Relaxed structures from a DFT study of interstitial H in amorphous In-Zn oxide (In:Zn = 2:1)

They can include metastable forms and reference structures, such as a clean host or a free molecule. Learned potentials proposed many of the starting structures, and made any amorphous part.

A periodic cell (HIn48O96Zn24, charge -1), relaxed in HSE06:
169
Lattice="13.0111 0 0 0 13.0111 0 0 0 13.0111" pbc="T T T"
O 4.948 6.226 0.132
In 12.078 8.123 0.149
O 8.195 6.476 0.25
In 1.788 9.641 0.165
Zn 1.634 6.365 0.336
O 7.919 2.739 0.381
O 4.169 3.567 0.427
O 5.644 8.938 0.423
In 11.958 4.005 0.541
O 11.069 1.912 0.717
In 2.111 3.084 0.865
In 2.071 12.815 0.878
O 12.718 5.974 0.959
O 6.63 11.413 1.03
Zn 5.995 2.971 1.072
O 2.685 7.998 1.119
O 9.967 4.485 1.325
O 3.082 11.089 1.341
Zn 6.66 0.247 1.395
In 6.468 7.129 1.391
Zn 4.974 10.452 1.425
O 10.68 11.128 1.396
O 0.096 12.613 1.386
O 0.313 9.419 1.612
In 9.287 9.495 1.624
O 10.736 8.023 1.677
O 2.245 5.046 1.813
In 9.316 2.462 1.91
O 6.381 4.828 1.859
In 9.547 6.389 1.968
O 2.506 1.432 2.088
O 0.24 3.206 2.074
In 4.271 5.28 2.082
O 8.349 0.633 2.477
In 12.394 1.333 2.477
O 8.077 7.809 2.638
Zn 9.604 12.246 2.622
O 5.908 1.606 2.686
Zn 1.555 8.273 2.728
Zn 0.449 5.224 2.753
In 12.397 10.911 2.785
O 4.992 7.08 2.909
O 5.051 10.317 3.345
In 4.005 1.85 3.434
O 8.898 10.558 3.352
Zn 3.019 11.155 3.367
O 10.712 2.24 3.541
O 11.295 12.578 3.534
O 8.29 3.389 3.682
Zn 6.629 4.537 3.729
O 4.614 3.937 3.878
O 0.803 6.903 3.866
In 7.001 10.475 3.925
O 1.071 11.671 3.925
O 10.043 6.068 3.971
O 2.552 9.322 4.023
O 3.725 12.879 4.244
In 7.417 1.495 4.313
O 12.094 9.284 4.278
O 12.335 4.7 4.394
In 4.553 8.507 4.356
In 10.284 4.048 4.505
O 13.005 1.426 4.625
In 11.768 7.128 4.635
Zn 8.242 7.374 4.657
O 2.58 2.355 4.892
In 10.93 0.776 5.123
O 6.829 8.738 5.109
O 6.729 12.209 5.073
In 1.747 0.393 5.226
In 0.713 3.362 5.236
O 7.053 5.798 5.172
In 1.091 10.17 5.405
Zn 10.699 9.747 5.583
O 8.908 0.923 5.685
In 1.841 6.76 5.751
O 3.917 7.2 5.841
O 9.84 7.944 5.816
O 6.439 2.581 5.87
In 3.962 3.785 5.922
In 4.673 11.963 5.87
O 2.083 4.765 6.082
O 4.627 9.933 6.139
O 2.472 11.679 6.27
O 9.605 3.613 6.426
O 9.902 11.245 6.397
In 7.619 4.299 6.534
O 12.757 6.8 6.515
Zn 5.737 6.583 6.636
O 1.609 8.637 6.703
O 12.479 10.327 6.734
In 8.126 12.216 6.696
Zn 6.356 9.348 6.894
O 12.688 3.369 7.047
O 11.253 0.666 7.149
O 1.48 0.998 7.276
O 5.172 4.857 7.295
O 4.028 2.363 7.44
O 5.564 12.859 7.527
In 3.5 8.735 7.595
Zn 12.866 8.619 7.719
In 12.518 5.215 7.784
O 7.798 6.081 7.809
In 9.592 7.221 7.793
In 11.402 11.676 7.83
In 5.942 1.908 7.893
In 9.518 2.03 7.89
O 7.238 10.662 7.948
O 5.47 8.045 8.047
H 11.202 8.315 8.054
In 12.755 1.66 8.255
In 2.179 12.212 8.253
O 7.602 3.172 8.422
O 8.456 0.28 8.472
O 10.638 5.575 8.495
O 2.717 6.914 8.627
Zn 3.939 5.37 8.75
Zn 2.793 2.149 8.824
O 3.14 10.441 8.787
O 0.207 12.266 8.958
In 6.239 12.08 9.335
O 11.004 2.151 9.392
In 7.195 5 9.533
Zn 8.015 9.727 9.452
O 9.347 8.398 9.56
O 0.149 8.98 9.644
O 1.005 2.386 9.744
O 10.742 11.094 9.688
O 2.926 0.391 9.824
O 0.096 5.574 9.805
O 5.923 1.111 9.981
O 3.42 3.838 9.992
Zn 5.298 7.848 10.015
O 5.383 5.899 10.088
Zn 9.332 12.398 10.127
In 1.685 7.473 10.336
Zn 11.136 9.029 10.253
In 10.986 5.571 10.51
In 0.007 10.999 10.561
O 7.744 11.353 10.592
In 1.44 4.209 10.692
O 8.781 5.677 10.742
Zn 3.449 10.448 10.664
O 6.859 8.684 10.763
Zn 1.173 0.896 11.026
O 3.604 8.507 10.985
O 5.046 11.507 11.074
O 9.128 0.893 11.335
O 6.748 3.843 11.3
In 4.345 0.514 11.394
In 7.29 1.794 11.477
In 10.995 1.776 11.492
In 8.648 7.689 11.526
O 12.402 0.145 11.579
O 2.473 5.784 11.648
O 10.875 7.388 11.552
In 4.538 4.765 11.684
O 1.835 11.101 11.722
O 10.72 3.937 11.769
O 11.93 10.089 12.068
O 0.884 7.966 12.185
In 6.801 10.336 12.213
O 2.57 1.09 12.39
O 0.66 3.367 12.4
In 8.527 4.536 12.539
O 8.621 9.393 12.736
O 5.805 1.106 12.802
Zn 4.118 7.89 12.755
Zn 11.764 11.878 12.993

A periodic cell (HIn48O96Zn24, charge -1), relaxed in r2SCAN:
169
Lattice="13.0111 0 0 0 13.0111 0 0 0 13.0111" pbc="T T T"
O 4.933 6.204 0.097
In 12.101 8.136 0.134
Zn 1.643 6.29 0.245
In 1.94 9.528 0.243
O 8.259 6.492 0.266
O 7.897 2.833 0.419
O 5.607 8.926 0.401
O 4.119 3.594 0.697
In 11.929 4.057 0.732
In 2.035 12.674 0.66
O 11.057 2.023 0.794
In 2.04 3.07 0.919
O 12.712 6.068 0.938
O 6.675 11.402 0.985
Zn 5.991 3.018 1.136
O 2.702 7.821 1.146
Zn 6.586 0.236 1.318
O 10.671 11.131 1.278
O 0.05 12.547 1.274
In 6.441 7.125 1.38
O 3.128 11.045 1.379
Zn 5.038 10.455 1.457
O 0.346 9.378 1.589
In 9.24 9.537 1.56
O 10.752 8.096 1.705
O 6.394 4.909 1.845
O 2.551 1.288 1.88
O 10.147 4.509 1.857
O 2.123 5.08 1.871
In 9.275 2.474 1.956
In 9.55 6.467 2.015
In 4.194 5.326 2.11
O 0.291 3.121 2.324
O 8.321 0.617 2.439
In 12.294 1.224 2.462
Zn 9.598 12.255 2.528
O 5.92 1.589 2.635
O 8.017 7.908 2.6
Zn 0.392 5.603 2.736
In 12.393 10.931 2.684
Zn 1.62 8.305 2.769
O 4.967 7.114 2.93
In 3.985 1.792 3.274
O 5.125 10.33 3.388
O 8.984 10.569 3.359
Zn 3.01 11.248 3.355
O 11.268 12.574 3.495
O 10.647 2.2 3.625
O 8.198 3.393 3.709
Zn 6.556 4.524 3.703
O 4.58 3.921 3.802
O 1.042 11.757 3.915
O 0.747 7.076 3.972
O 2.58 9.428 4.005
In 7.083 10.477 3.962
O 9.853 6.298 4.141
O 3.729 12.89 4.246
In 7.377 1.444 4.31
O 12.223 4.892 4.315
O 12.114 9.449 4.345
In 10.196 4.137 4.362
In 4.54 8.556 4.393
In 0.697 3.405 4.531
Zn 8.125 7.362 4.586
O 12.914 1.442 4.694
O 2.514 2.331 4.667
In 11.681 7.277 4.773
O 6.788 12.282 5.009
O 6.953 5.824 5.12
In 10.847 0.676 5.211
O 6.87 8.754 5.202
In 1.702 0.446 5.257
In 1.02 10.246 5.373
Zn 10.748 10.014 5.657
O 8.855 1.109 5.81
O 6.377 2.613 5.805
In 3.911 3.705 5.814
O 1.939 4.661 5.84
In 1.806 6.72 5.846
O 3.884 7.207 5.838
In 4.712 12.041 5.877
O 10.056 8.201 6.057
O 4.638 10.009 6.284
O 2.461 11.729 6.315
O 10.092 11.676 6.265
O 9.66 3.816 6.41
In 7.594 4.294 6.424
Zn 5.681 6.571 6.604
O 12.705 6.818 6.634
O 1.598 8.694 6.589
In 8.113 12.335 6.764
O 12.475 10.379 6.937
Zn 6.372 9.35 7.02
O 3.973 2.097 7.136
O 5.092 4.799 7.208
O 11.295 0.888 7.294
O 1.256 1.029 7.29
O 5.838 12.851 7.459
Zn 12.929 8.556 7.624
In 3.415 8.788 7.637
H 1.951 4.329 7.746
In 12.377 5.008 7.694
O 7.623 6.116 7.736
In 5.878 1.939 7.842
In 9.393 7.211 7.758
In 9.466 2.169 7.907
O 7.392 10.671 7.916
In 11.482 11.889 8.008
In 12.672 2.276 8.07
O 5.37 8.035 8.06
In 2.044 12.22 8.272
O 7.533 3.242 8.352
O 2.551 6.947 8.439
O 8.531 0.383 8.549
O 10.675 5.825 8.502
Zn 2.662 2.036 8.553
O 2.412 4.101 8.575
Zn 3.857 5.477 8.574
O 2.507 10.242 9.018
O 0.236 12.107 9.347
O 3.299 0.338 9.422
O 10.89 2.653 9.427
O 9.455 8.429 9.448
Zn 8.504 10.081 9.382
In 6.237 12.146 9.396
In 7.069 5.008 9.478
O 12.9 8.575 9.518
O 10.373 11.057 9.529
O 0.859 2.146 9.766
O 5.934 1.204 9.925
O 0.062 5.436 9.902
O 5.18 5.796 10
Zn 5.331 7.788 10.018
Zn 9.352 12.596 10.226
In 1.536 7.129 10.253
Zn 11.061 9.14 10.367
In 0.585 10.339 10.413
In 10.994 5.585 10.519
O 8.698 5.712 10.633
O 7.791 11.456 10.622
In 1.486 3.915 10.676
O 6.885 8.629 10.71
Zn 3.594 10.362 10.652
O 3.546 3.095 10.804
Zn 0.682 0.574 10.868
O 3.601 8.394 10.902
O 5.122 11.371 11.001
In 4.107 1.091 11.213
O 6.678 3.902 11.313
O 9.062 1.066 11.394
O 11.917 0.244 11.533
In 7.191 1.83 11.505
In 10.886 2.029 11.515
In 8.631 7.707 11.451
O 2.456 5.617 11.562
O 10.821 7.401 11.599
In 4.535 4.659 11.757
O 1.992 10.995 11.824
O 12.038 10.067 11.87
O 10.563 4.135 12.002
O 2.192 0.896 12.087
O 0.932 7.982 12.088
In 6.762 10.313 12.11
O 0.554 3.442 12.523
In 8.412 4.6 12.466
O 8.642 9.432 12.645
Zn 4.137 7.857 12.66
O 5.656 1.195 12.778
Zn 11.663 11.828 12.77

A periodic cell (HIn48O96Zn24, charge -1), relaxed in HSE06:
169
Lattice="13.0111 0 0 0 13.0111 0 0 0 13.0111" pbc="T T T"
O 4.933 6.207 0.103
In 12.099 8.131 0.127
Zn 1.641 6.302 0.264
O 8.263 6.475 0.263
In 1.903 9.547 0.251
O 7.909 2.851 0.417
O 5.618 8.924 0.412
O 4.114 3.625 0.701
In 11.934 4.05 0.719
In 2.038 12.716 0.699
O 11.057 2.036 0.8
O 12.706 6.053 0.947
O 6.617 11.443 0.892
In 2.051 3.125 0.971
Zn 5.986 3.026 1.133
O 2.682 7.861 1.149
Zn 6.588 0.259 1.297
O 10.682 11.126 1.285
O 0.063 12.573 1.308
In 6.442 7.117 1.369
Zn 5.034 10.471 1.439
O 3.103 11.068 1.375
In 9.246 9.532 1.534
O 0.318 9.399 1.591
O 10.737 8.09 1.666
O 10.158 4.518 1.838
O 2.584 1.333 1.875
O 6.377 4.911 1.866
O 2.137 5.11 1.905
In 9.281 2.494 1.955
In 9.562 6.462 2.01
In 4.208 5.328 2.123
O 0.293 3.133 2.344
O 8.324 0.64 2.423
In 12.28 1.245 2.466
Zn 9.587 12.256 2.514
O 5.916 1.59 2.648
O 8.024 7.872 2.579
Zn 0.369 5.585 2.749
In 12.388 10.95 2.702
Zn 1.572 8.32 2.773
O 4.97 7.117 2.925
In 3.99 1.782 3.303
O 8.908 10.577 3.281
O 5.129 10.316 3.371
Zn 2.997 11.252 3.354
O 11.255 12.591 3.486
O 10.651 2.216 3.627
O 8.212 3.394 3.698
Zn 6.547 4.491 3.714
O 4.568 3.902 3.817
O 1.033 11.76 3.941
O 0.717 7.071 3.976
O 2.563 9.433 3.996
In 7.062 10.463 3.993
O 9.868 6.304 4.144
In 7.397 1.449 4.297
O 12.219 4.867 4.345
O 3.732 12.883 4.26
In 10.192 4.138 4.379
In 4.506 8.56 4.361
O 12.126 9.454 4.356
Zn 8.069 7.317 4.53
In 0.689 3.39 4.553
O 12.915 1.436 4.692
O 2.506 2.315 4.68
In 11.685 7.265 4.818
O 6.786 12.261 5.027
O 6.944 5.798 5.129
In 10.857 0.68 5.202
O 6.885 8.742 5.201
In 1.695 0.445 5.274
In 1.025 10.25 5.382
Zn 10.798 9.995 5.716
O 8.869 1.074 5.768
O 6.418 2.592 5.812
In 3.891 3.712 5.818
O 1.939 4.662 5.825
In 1.802 6.715 5.821
O 3.864 7.219 5.806
In 4.71 12.03 5.879
O 10.16 8.178 6.145
O 4.629 10.002 6.257
O 2.459 11.743 6.326
O 10.111 11.665 6.271
O 9.624 3.793 6.407
In 7.574 4.293 6.449
Zn 5.654 6.577 6.575
O 1.605 8.685 6.568
O 12.745 6.79 6.653
In 8.135 12.325 6.744
Zn 6.36 9.352 7.011
O 12.506 10.388 6.956
O 3.997 2.131 7.145
O 5.074 4.818 7.176
O 11.306 0.889 7.274
O 1.253 1.034 7.301
O 5.801 12.834 7.469
Zn 12.96 8.547 7.633
In 3.409 8.785 7.621
In 12.419 5.012 7.742
In 5.892 1.913 7.833
H 1.948 4.325 7.754
O 7.652 6.101 7.752
In 9.413 7.185 7.793
In 9.464 2.172 7.892
O 7.408 10.672 7.879
O 5.355 8.034 8.042
In 11.504 11.904 7.997
In 12.664 2.273 8.088
In 2.059 12.226 8.281
O 7.514 3.242 8.361
O 8.51 0.404 8.504
Zn 2.655 2.045 8.535
O 10.703 5.811 8.526
O 2.562 6.965 8.463
O 2.407 4.105 8.581
Zn 3.857 5.475 8.571
O 2.519 10.244 8.988
Zn 8.553 10.112 9.329
O 0.248 12.109 9.342
O 3.288 0.364 9.421
O 10.875 2.593 9.418
In 6.227 12.134 9.386
In 7.082 5.007 9.489
O 9.456 8.435 9.453
O 12.919 8.582 9.527
O 10.382 11.094 9.504
O 0.843 2.168 9.783
O 5.934 1.188 9.923
O 0.075 5.442 9.93
O 5.19 5.773 9.993
Zn 5.318 7.77 10.006
Zn 9.312 12.617 10.19
In 1.569 7.138 10.281
Zn 11.071 9.122 10.369
In 0.578 10.348 10.399
In 11.011 5.596 10.537
O 8.711 5.71 10.636
Zn 3.575 10.33 10.646
O 7.787 11.438 10.585
In 1.49 3.918 10.698
O 6.869 8.576 10.739
O 3.542 3.116 10.828
Zn 0.688 0.583 10.872
O 3.593 8.366 10.913
O 5.136 11.301 10.942
In 4.1 1.125 11.201
O 6.691 3.911 11.317
O 9.037 1.08 11.377
In 7.176 1.849 11.495
In 10.863 2.014 11.507
In 8.624 7.702 11.454
O 11.927 0.262 11.561
O 2.455 5.619 11.576
O 10.817 7.399 11.601
In 4.532 4.678 11.764
O 1.986 10.949 11.799
O 12.043 10.067 11.858
O 10.581 4.12 11.982
O 2.218 0.83 12.073
O 0.92 7.97 12.105
In 6.756 10.294 12.079
In 8.429 4.598 12.456
O 0.593 3.454 12.557
O 8.631 9.427 12.637
Zn 4.135 7.868 12.688
O 5.647 1.239 12.76
Zn 11.672 11.822 12.774

A periodic cell (In48O96Zn24), relaxed in r2SCAN:
168
Lattice="13.0111 0 0 0 13.0111 0 0 0 13.0111" pbc="T T T"
O 4.993 6.222 0.141
In 12.117 8.155 0.14
O 8.242 6.48 0.223
In 1.943 9.643 0.231
Zn 1.7 6.347 0.321
O 7.957 2.773 0.416
O 5.646 8.939 0.389
In 11.954 4.066 0.648
O 4.193 3.579 0.721
O 11.113 2 0.805
O 12.735 6.064 0.923
In 2.109 12.776 0.906
In 2.128 3.066 0.973
O 6.744 11.384 1.036
O 2.753 7.937 1.149
Zn 6.062 3 1.161
O 10.69 11.16 1.254
O 0.09 12.589 1.315
Zn 6.624 0.227 1.358
In 6.488 7.126 1.385
O 3.174 11.081 1.398
O 10.009 4.523 1.471
In 9.264 9.541 1.544
Zn 5.079 10.455 1.46
O 0.348 9.443 1.564
O 10.761 8.09 1.689
O 6.431 4.878 1.909
O 2.203 5.101 1.883
In 9.303 2.484 1.983
In 9.547 6.465 1.979
O 2.418 1.379 2.196
In 4.263 5.309 2.151
O 0.275 3.253 2.368
O 8.338 0.63 2.483
In 12.354 1.28 2.474
Zn 9.605 12.258 2.492
O 8.047 7.912 2.612
O 5.915 1.579 2.686
Zn 0.408 5.491 2.691
Zn 1.582 8.338 2.714
In 12.378 10.939 2.69
O 5.019 7.116 2.937
In 4.018 1.85 3.425
O 5.129 10.353 3.398
O 9.023 10.564 3.353
Zn 3.044 11.215 3.398
O 11.277 12.611 3.464
O 10.679 2.265 3.623
O 8.207 3.379 3.755
Zn 6.565 4.537 3.774
O 4.573 3.947 3.925
O 0.721 7.034 3.85
In 7.11 10.468 3.933
O 1.05 11.753 3.913
O 2.574 9.387 3.996
O 9.825 6.182 4.059
O 12.113 9.372 4.246
In 7.363 1.432 4.341
O 3.721 12.894 4.28
O 12.161 4.885 4.403
In 4.572 8.554 4.377
In 10.15 4.104 4.522
In 0.696 3.428 4.568
Zn 8.176 7.329 4.63
O 12.927 1.458 4.687
O 2.525 2.351 4.844
In 11.71 7.112 4.769
O 6.756 12.244 5.05
In 10.844 0.692 5.147
O 6.958 5.813 5.21
O 6.906 8.751 5.177
In 1.688 0.444 5.274
In 0.985 10.225 5.337
Zn 10.662 9.815 5.478
In 1.863 6.821 5.626
O 8.862 1.027 5.8
O 1.832 4.75 5.835
O 3.904 7.178 5.795
O 6.339 2.522 5.884
In 4.693 11.973 5.869
In 3.786 3.756 5.952
O 10.072 7.962 6.003
O 9.934 11.418 6.167
O 4.632 9.949 6.253
O 2.431 11.743 6.326
O 9.572 3.734 6.5
In 7.506 4.24 6.518
Zn 5.64 6.55 6.611
O 12.877 6.865 6.617
O 1.679 8.738 6.561
In 8.09 12.232 6.734
O 12.384 10.199 6.789
Zn 6.38 9.296 6.988
O 11.204 0.645 7.201
O 5.031 4.83 7.277
O 1.272 1.089 7.358
O 3.899 2.254 7.424
O 5.578 12.799 7.564
Zn 0.039 8.579 7.658
In 3.426 8.802 7.663
O 7.782 6 7.819
In 9.667 6.898 7.777
In 11.285 11.585 7.826
In 5.829 1.881 7.918
In 9.414 2.049 7.872
O 7.333 10.625 7.948
O 5.36 7.996 8.048
In 0.358 5.473 8.098
In 2.126 12.282 8.282
O 7.502 3.156 8.424
O 11.183 5.63 8.432
O 8.406 0.285 8.528
O 2.449 6.973 8.498
In 12.589 1.333 8.588
O 2.027 4.291 8.639
Zn 3.721 5.391 8.644
Zn 2.461 2.26 8.663
O 2.562 10.321 9.01
O 0.082 12.139 9.002
O 10.879 2.243 9.399
O 9.558 8.282 9.36
Zn 8.412 9.852 9.387
In 6.297 12.079 9.404
In 7.113 4.968 9.545
O 12.993 8.724 9.547
O 10.338 10.948 9.519
O 2.798 0.419 9.853
O 5.934 1.135 9.991
O 0.768 2.284 9.953
O 5.188 5.776 9.996
Zn 5.387 7.756 10.009
O 0.207 5.676 10.229
Zn 9.333 12.493 10.184
Zn 11.101 9.095 10.337
In 1.728 7.343 10.422
In 0.464 10.602 10.397
In 11.093 5.589 10.5
O 8.837 5.642 10.628
O 6.98 8.612 10.624
O 7.824 11.348 10.616
Zn 3.569 10.444 10.679
O 3.608 3.159 10.759
In 1.568 4.053 10.799
O 3.657 8.444 10.915
O 5.152 11.362 11.03
Zn 1.118 0.774 11.145
In 4.2 1.173 11.29
O 9.143 0.935 11.413
O 6.767 3.888 11.364
In 8.69 7.652 11.442
O 12.283 0.239 11.542
In 7.288 1.798 11.527
In 10.99 1.881 11.552
O 10.867 7.398 11.597
O 2.603 5.715 11.674
O 10.713 4.005 11.846
In 4.623 4.679 11.802
O 1.954 11.12 11.795
O 12.025 10.109 11.863
In 6.796 10.29 12.126
O 0.966 8.051 12.19
O 2.456 1.167 12.497
In 8.599 4.55 12.521
O 0.65 3.453 12.588
O 8.658 9.381 12.639
Zn 4.157 7.863 12.699
O 5.749 1.199 12.823
Zn 11.779 11.859 12.8
